Relaxed structures from a DFT study of the etch step CHF3(g) → CHF2 (on 1 O and 1 Ti) + F (on 1 Ti) (CHF3 breaking its C-F bond) on bare anatase TiO2(101)

They can include metastable forms and reference structures, such as a clean host or a free molecule. Learned potentials proposed many of the starting structures, and made any amorphous part.

A slab (CF3HO96Ti48), relaxed in r2SCAN+rVV10 with the first 36 atoms held:
149
Lattice="11.3252 0 0 0 10.2475 0 0 0 30" pbc="T T F"
O 3.773 1.525 6
O 7.548 1.525 6
O 11.323 1.525 6
O 1.885 6.649 6
O 5.661 6.649 6
O 9.436 6.649 6
O 1.886 3.627 6.66
O 5.661 3.627 6.66
O 9.436 3.627 6.66
O 3.773 8.751 6.66
O 7.548 8.751 6.66
O 11.323 8.751 6.66
Ti 3.774 3.12 6.878
Ti 7.549 3.12 6.878
Ti 11.324 3.12 6.878
Ti 1.886 8.243 6.878
Ti 5.661 8.243 6.878
Ti 9.436 8.243 6.878
Ti 3.773 0.345 7.408
Ti 7.548 0.345 7.408
Ti 11.323 0.345 7.408
O 3.773 5.083 7.402
O 7.548 5.083 7.402
O 11.323 5.083 7.402
Ti 1.885 5.469 7.408
Ti 5.66 5.469 7.408
Ti 9.435 5.469 7.408
O 1.886 10.207 7.402
O 5.661 10.207 7.402
O 9.436 10.207 7.402
O 3.773 2.171 8.378
O 7.549 2.171 8.378
O 11.324 2.171 8.378
O 1.886 7.295 8.378
O 5.661 7.295 8.378
O 9.436 7.295 8.378
O 1.886 5.037 9.454
O 5.66 5.039 9.451
O 9.437 5.039 9.451
O 3.773 10.164 9.451
O 7.549 10.164 9.451
O 11.324 10.164 9.451
Ti 3.773 1.67 10.321
Ti 7.549 1.669 10.321
Ti 11.324 1.669 10.321
Ti 1.887 6.787 10.321
Ti 5.661 6.792 10.321
Ti 9.437 6.791 10.322
O 1.886 2.069 10.372
O 5.661 2.069 10.37
O 9.436 2.069 10.371
O -0.001 7.191 10.372
O 3.773 7.191 10.372
O 7.549 7.192 10.37
O -0.001 3.564 10.946
O 3.773 3.563 10.947
O 7.549 3.564 10.946
O 1.886 8.687 10.941
O 5.661 8.688 10.941
O 9.437 8.688 10.941
Ti 1.885 3.948 11
Ti 5.661 3.95 10.992
Ti 9.436 3.95 10.992
Ti -0.001 9.072 10.99
Ti 3.772 9.073 10.989
Ti 7.548 9.073 10.989
O 0 0.609 11.846
O 3.772 0.609 11.845
O 7.549 0.608 11.844
O 1.886 5.728 11.847
O 5.662 5.731 11.844
O 9.435 5.731 11.844
O 1.886 3.519 12.974
O 5.657 3.526 12.962
O 9.44 3.526 12.962
O -0.001 8.651 12.957
O 3.773 8.652 12.956
O 7.549 8.65 12.957
Ti 0 0.19 13.809
Ti 3.771 0.189 13.809
Ti 7.547 0.188 13.81
Ti 1.886 5.298 13.815
Ti 5.664 5.309 13.814
Ti 9.436 5.308 13.815
O 1.886 0.574 13.866
O 5.66 0.573 13.862
O 9.438 0.574 13.861
O 0 5.693 13.86
O 3.773 5.693 13.859
O 7.549 5.693 13.861
O 7.548 2.068 14.429
O 1.886 7.188 14.432
O 5.662 7.19 14.429
O 9.436 7.19 14.43
O -0.001 2.063 14.453
O 3.773 2.064 14.45
Ti 1.885 2.463 14.518
Ti 5.66 2.468 14.488
Ti 9.435 2.466 14.487
Ti 0 7.586 14.476
Ti 3.771 7.584 14.474
Ti 7.549 7.593 14.481
O 0.003 9.342 15.347
O 3.769 9.342 15.347
O 7.55 9.345 15.346
O 1.886 4.222 15.361
O 5.661 4.223 15.353
O 9.437 4.224 15.353
O 5.677 1.976 16.433
O 9.417 1.977 16.43
O 3.78 7.094 16.419
O 7.549 7.094 16.429
O 11.318 7.095 16.423
O 1.889 1.967 16.469
Ti 1.887 3.799 17.403
Ti 5.662 3.802 17.398
Ti 9.438 3.804 17.397
O 3.774 4.195 17.393
O 7.549 4.193 17.395
O 11.324 4.197 17.393
Ti 3.777 8.938 17.367
Ti 7.549 8.921 17.393
Ti 11.323 8.939 17.369
O 1.887 9.322 17.403
O 5.664 9.313 17.377
O 9.433 9.312 17.381
Ti 5.667 1.025 17.932
Ti 9.429 1.026 17.929
Ti 7.549 6.149 17.931
Ti 3.775 6.152 17.921
Ti 11.324 6.154 17.925
Ti 1.886 1.028 18.003
O 3.789 0.523 18.133
O 11.308 0.528 18.121
O 7.548 0.513 18.164
O 5.661 5.648 18.153
O 9.438 5.649 18.155
O 1.887 5.656 18.154
O 5.66 2.627 18.805
O 9.439 2.627 18.803
O 1.885 2.654 18.828
O 7.548 7.749 18.804
O 0.018 7.762 18.797
O 3.761 7.759 18.792
H 1.927 8.452 20.08
F 1.846 0.223 20.23
C 1.968 9.229 20.84
F 3.122 9.243 21.491
F 0.973 9.142 21.711

A slab (CF3HO96Ti48), relaxed in r2SCAN+rVV10 with the first 36 atoms held:
149
Lattice="11.3252 0 0 0 10.2475 0 0 0 30" pbc="T T F"
O 3.773 1.525 6
O 7.548 1.525 6
O 11.323 1.525 6
O 1.885 6.649 6
O 5.661 6.649 6
O 9.436 6.649 6
O 1.886 3.627 6.66
O 5.661 3.627 6.66
O 9.436 3.627 6.66
O 3.773 8.751 6.66
O 7.548 8.751 6.66
O 11.323 8.751 6.66
Ti 3.774 3.12 6.878
Ti 7.549 3.12 6.878
Ti 11.324 3.12 6.878
Ti 1.886 8.243 6.878
Ti 5.661 8.243 6.878
Ti 9.436 8.243 6.878
Ti 3.773 0.345 7.408
Ti 7.548 0.345 7.408
Ti 11.323 0.345 7.408
O 3.773 5.083 7.402
O 7.548 5.083 7.402
O 11.323 5.083 7.402
Ti 1.885 5.469 7.408
Ti 5.66 5.469 7.408
Ti 9.435 5.469 7.408
O 1.886 10.207 7.402
O 5.661 10.207 7.402
O 9.436 10.207 7.402
O 3.773 2.171 8.378
O 7.549 2.171 8.378
O 11.324 2.171 8.378
O 1.886 7.295 8.378
O 5.661 7.295 8.378
O 9.436 7.295 8.378
O 1.886 5.038 9.453
O 5.661 5.039 9.452
O 9.436 5.039 9.451
O 3.773 10.163 9.451
O 7.549 10.164 9.45
O 11.324 10.164 9.451
Ti 3.773 1.669 10.322
Ti 7.549 1.669 10.322
Ti 11.323 1.668 10.321
Ti 1.887 6.789 10.321
Ti 5.661 6.791 10.322
Ti 9.437 6.792 10.322
O 1.886 2.068 10.371
O 5.661 2.069 10.371
O 9.436 2.069 10.371
O -0.001 7.191 10.371
O 3.773 7.191 10.371
O 7.549 7.192 10.37
O 3.773 3.563 10.946
O 7.549 3.564 10.946
O 11.324 3.564 10.944
O 1.886 8.687 10.941
O 5.661 8.688 10.941
O 9.436 8.688 10.941
Ti 1.885 3.948 10.996
Ti 5.661 3.95 10.992
Ti 9.436 3.951 10.991
Ti -0.001 9.072 10.99
Ti 3.772 9.074 10.989
Ti 7.548 9.073 10.989
O -0.001 0.608 11.845
O 3.773 0.607 11.844
O 7.549 0.606 11.844
O 1.887 5.728 11.846
O 5.661 5.731 11.845
O 9.435 5.731 11.844
O 1.885 3.52 12.968
O 5.659 3.526 12.961
O 9.44 3.525 12.961
O -0.001 8.65 12.956
O 3.773 8.648 12.958
O 7.548 8.648 12.957
Ti 3.773 0.183 13.813
Ti 7.546 0.185 13.811
Ti 11.324 0.186 13.811
Ti 1.887 5.301 13.813
Ti 5.663 5.308 13.815
Ti 9.436 5.307 13.816
O 1.886 0.571 13.864
O 5.661 0.569 13.861
O 9.437 0.573 13.86
O -0.001 5.692 13.86
O 3.773 5.692 13.863
O 7.548 5.692 13.862
O 3.775 2.063 14.439
O 7.547 2.066 14.426
O 1.886 7.187 14.432
O 5.661 7.188 14.435
O 9.436 7.188 14.432
O -0.001 2.061 14.455
Ti 1.886 2.461 14.503
Ti 5.659 2.466 14.485
Ti 9.434 2.465 14.484
Ti -0.001 7.586 14.477
Ti 3.772 7.587 14.481
Ti 7.548 7.591 14.482
O 3.774 9.341 15.349
O 7.549 9.342 15.348
O 11.322 9.34 15.345
O 1.885 4.219 15.357
O 5.662 4.219 15.355
O 9.436 4.222 15.354
O 5.671 1.968 16.431
O 9.403 1.974 16.428
O 3.772 7.09 16.428
O 7.551 7.088 16.431
O 11.323 7.093 16.423
O 1.911 1.964 16.451
Ti 1.885 3.797 17.392
Ti 5.661 3.795 17.398
Ti 9.441 3.797 17.398
O 3.773 4.185 17.398
O 7.551 4.182 17.402
O 11.322 4.191 17.385
Ti 3.774 8.92 17.39
Ti 7.546 8.913 17.395
Ti 11.324 8.93 17.378
O 1.888 9.318 17.384
O 5.662 9.306 17.382
O 9.431 9.307 17.384
Ti 5.666 1.018 17.93
Ti 9.426 1.015 17.918
Ti 3.772 6.145 17.929
Ti 7.549 6.14 17.931
Ti 0 6.153 17.927
Ti 1.899 1.012 17.966
O 3.785 0.516 18.148
O 11.312 0.533 18.1
O 7.546 0.508 18.163
O 1.884 5.643 18.152
O 5.661 5.639 18.152
O 9.438 5.639 18.158
O 1.861 2.641 18.816
O 5.66 2.618 18.806
O 9.466 2.611 18.808
O 3.773 7.746 18.801
O 7.546 7.74 18.805
O 0.001 7.756 18.793
F 1.713 0.237 20.237
H 0.469 1.787 20.585
C 0.725 0.816 21.009
F 11.014 10.231 21.012
F 1.21 0.912 22.238

A slab (CF3HO96Ti48), relaxed in r2SCAN+rVV10 with the first 36 atoms held:
149
Lattice="11.3252 0 0 0 10.2475 0 0 0 30" pbc="T T F"
O 3.773 1.525 6
O 7.548 1.525 6
O 11.323 1.525 6
O 1.885 6.649 6
O 5.661 6.649 6
O 9.436 6.649 6
O 1.886 3.627 6.66
O 5.661 3.627 6.66
O 9.436 3.627 6.66
O 3.773 8.751 6.66
O 7.548 8.751 6.66
O 11.323 8.751 6.66
Ti 3.774 3.12 6.878
Ti 7.549 3.12 6.878
Ti 11.324 3.12 6.878
Ti 1.886 8.243 6.878
Ti 5.661 8.243 6.878
Ti 9.436 8.243 6.878
Ti 3.773 0.345 7.408
Ti 7.548 0.345 7.408
Ti 11.323 0.345 7.408
O 3.773 5.083 7.402
O 7.548 5.083 7.402
O 11.323 5.083 7.402
Ti 1.885 5.469 7.408
Ti 5.66 5.469 7.408
Ti 9.435 5.469 7.408
O 1.886 10.207 7.402
O 5.661 10.207 7.402
O 9.436 10.207 7.402
O 3.773 2.171 8.378
O 7.549 2.171 8.378
O 11.324 2.171 8.378
O 1.886 7.295 8.378
O 5.661 7.295 8.378
O 9.436 7.295 8.378
O 1.886 5.038 9.453
O 5.661 5.039 9.451
O 9.436 5.039 9.451
O 3.773 10.164 9.451
O 7.548 10.164 9.45
O 11.324 10.164 9.451
Ti 3.773 1.669 10.322
Ti 7.548 1.669 10.322
Ti 11.324 1.668 10.321
Ti 1.887 6.789 10.321
Ti 5.661 6.792 10.322
Ti 9.437 6.791 10.322
O 1.886 2.069 10.371
O 5.661 2.069 10.371
O 9.436 2.069 10.371
O -0.001 7.191 10.371
O 3.773 7.191 10.371
O 7.549 7.192 10.371
O 3.773 3.563 10.945
O 7.548 3.564 10.945
O 11.324 3.564 10.945
O 1.886 8.687 10.941
O 5.661 8.688 10.942
O 9.437 8.688 10.941
Ti 1.885 3.948 10.996
Ti 5.661 3.951 10.991
Ti 9.436 3.95 10.992
Ti 3.772 9.074 10.99
Ti 7.548 9.073 10.989
Ti 11.324 9.073 10.99
O -0.001 0.608 11.845
O 3.772 0.608 11.845
O 7.549 0.607 11.844
O 1.887 5.728 11.846
O 5.661 5.731 11.844
O 9.436 5.731 11.844
O 1.886 3.52 12.968
O 5.658 3.525 12.961
O 9.438 3.525 12.961
O -0.001 8.65 12.956
O 3.773 8.65 12.958
O 7.549 8.649 12.957
Ti 3.772 0.185 13.813
Ti 7.547 0.186 13.811
Ti 11.324 0.186 13.812
Ti 1.887 5.301 13.813
Ti 5.663 5.308 13.814
Ti 9.437 5.307 13.816
O 1.886 0.571 13.865
O 5.66 0.572 13.859
O 9.437 0.573 13.86
O 0 5.691 13.861
O 3.773 5.692 13.862
O 7.549 5.693 13.861
O 3.773 2.063 14.447
O 7.548 2.066 14.432
O 11.324 2.063 14.446
O 1.886 7.188 14.432
O 5.662 7.189 14.433
O 9.436 7.188 14.432
Ti 1.885 2.462 14.505
Ti 5.659 2.467 14.484
Ti 9.435 2.465 14.485
Ti 0 7.587 14.478
Ti 3.772 7.587 14.479
Ti 7.549 7.591 14.481
O 3.775 9.342 15.349
O 7.549 9.343 15.349
O 11.322 9.341 15.347
O 1.887 4.218 15.357
O 5.662 4.22 15.353
O 9.436 4.221 15.354
O 5.672 1.971 16.43
O 9.425 1.97 16.431
O 3.774 7.093 16.426
O 7.549 7.09 16.429
O 11.324 7.091 16.423
O 1.884 1.962 16.456
Ti 1.889 3.795 17.396
Ti 5.662 3.797 17.396
Ti 9.439 3.797 17.398
O -0.001 4.186 17.393
O 3.776 4.19 17.39
O 7.549 4.186 17.395
Ti 0 8.926 17.382
Ti 3.77 8.927 17.387
Ti 7.548 8.917 17.394
O 1.886 9.319 17.382
O 5.663 9.309 17.384
O 9.434 9.309 17.384
Ti 5.665 1.018 17.926
Ti 9.432 1.018 17.928
Ti 0.001 6.146 17.924
Ti 3.773 6.148 17.927
Ti 7.549 6.142 17.928
Ti 1.886 1.021 17.977
O 3.783 0.518 18.143
O 11.313 0.519 18.141
O 7.548 0.51 18.163
O 1.887 5.644 18.152
O 5.662 5.64 18.157
O 9.438 5.64 18.155
O 1.897 2.643 18.817
O 5.659 2.618 18.805
O 9.438 2.619 18.806
O 0.003 7.747 18.794
O 3.77 7.75 18.8
O 7.549 7.742 18.805
F 1.895 0.11 20.254
F 0.383 1.441 21.099
F 0.092 9.547 21.173
C 0.987 0.273 21.27
H 1.525 0.232 22.217
